Relaxed surfaces of Co20B7 (I4)

Miller indices refer to the conventional cell with roughly a = 4.9 Å, c = 21.0 Å. A slab's termination, or an adsorbate's site, needn't be the most stable one. Unless it was free, the lattice is the bulk crystal's, which may come from another functional.

A (001) slab (7 B and 20 Co atoms, net moment 31.9 μB), relaxed in r2SCAN with the first 8 atoms held:
27
Lattice="4.8998 0 0 0 4.8998 0 0 0 22.478" pbc="T T F"
B 0 0 10.225
B 2.45 2.45 10.179
Co 1.63 0.832 11.276
Co 4.068 1.63 11.276
Co 0.832 3.27 11.276
Co 3.27 4.068 11.276
B 0 0 12.313
B 2.45 2.45 12.381
Co 1.656 0.876 7.021
Co 4.024 1.656 7.021
Co 0.876 3.244 7.021
Co 3.244 4.024 7.021
B 0 0 7.921
B 2.45 2.45 8.134
Co 3.294 0.806 9.136
Co 0.806 1.606 9.136
Co 4.094 3.294 9.136
Co 1.606 4.094 9.136
Co 3.285 0.82 13.422
Co 0.82 1.615 13.422
Co 4.079 3.285 13.422
Co 1.615 4.079 13.422
B 2.45 2.45 14.527
Co 1.546 0.752 15.425
Co 4.148 1.546 15.425
Co 0.752 3.354 15.425
Co 3.354 4.148 15.425

A (103) slab (21 B and 60 Co atoms, net moment 92.6 μB), relaxed in r2SCAN with the first 30 atoms held:
81
Lattice="4.8998 0 0 -2.4499 12.7757 0 0 0 25.7541" pbc="T T F"
B 0 7.662 10.649
Co 3.27 6.335 10.729
Co 1.63 1.093 11.018
Co -0.834 11.252 11.159
B 2.45 4.535 11.446
Co 0.828 5.874 11.385
Co 0.82 3.183 11.509
Co 1.648 10.783 11.825
B 0 9.463 11.916
Co 1.618 8.087 11.951
Co 3.279 2.723 12.163
Co 3.27 0.15 12.358
Co -0.82 7.628 12.604
Co -0.828 4.931 12.726
B 2.45 6.29 12.679
Co -1.631 12.46 13.021
B 0 11.084 13.056
Co -1.648 9.824 13.19
Co 1.63 4.469 13.382
Co 1.62 1.779 13.505
B 0 3.143 13.461
B 2.45 7.998 13.881
Co 0.834 9.355 13.855
Co 0.82 6.671 13.964
Co 4.08 1.319 14.159
Co 1.631 11.516 14.363
Co 3.281 6.212 14.617
Co 3.27 3.517 14.736
B 0 4.843 14.657
Co -0.82 11.05 15.026
Co 1.667 1.304 7.199
Co 1.296 3.861 7.283
Co 0.956 8.715 7.462
Co 0.844 6.159 7.59
B 2.499 7.42 7.626
Co 4.113 0.865 7.827
Co 1.673 10.98 7.983
B 0.06 12.323 7.953
Co 3.315 5.582 8.088
Co 3.192 2.988 8.321
Co -0.744 10.459 8.502
B 2.543 9.116 8.577
Co -0.778 7.835 8.676
B 2.458 1.138 9.04
Co 0.79 2.45 9.047
Co -1.61 12.613 9.15
B -0.016 6.018 9.437
Co 1.644 4.626 9.497
Co 1.651 7.328 9.474
B 2.497 10.803 9.839
Co 0.834 9.521 9.95
Co 0.857 12.18 9.89
Co 4.084 4.152 10.121
Co 4.06 1.562 10.362
Co -1.614 9.033 10.594
Co -0.826 8.418 15.173
B 2.445 1.723 15.444
Co 0.84 3.06 15.377
Co 0.84 0.369 15.534
Co 1.668 7.944 15.842
Co 1.628 5.256 15.932
B -0.038 6.62 15.957
Co 0.863 12.696 16.186
Co 0.788 10.105 16.369
Co -0.819 4.793 16.637
Co 4.108 2.108 16.651
B 2.445 3.466 16.697
Co -1.629 9.574 17.042
B -0.046 8.168 17.096
Co 3.207 6.969 17.294
Co 1.698 1.622 17.418
Co -0.806 11.745 17.458
B 0.152 0.371 17.638
B 2.431 5.081 17.842
Co 0.812 6.418 17.821
Co 0.825 3.785 17.991
Co 1.759 11.263 18.062
Co 1.499 8.74 18.212
B 0.056 1.96 18.538
Co 3.394 0.688 18.618
Co 3.313 3.302 18.556
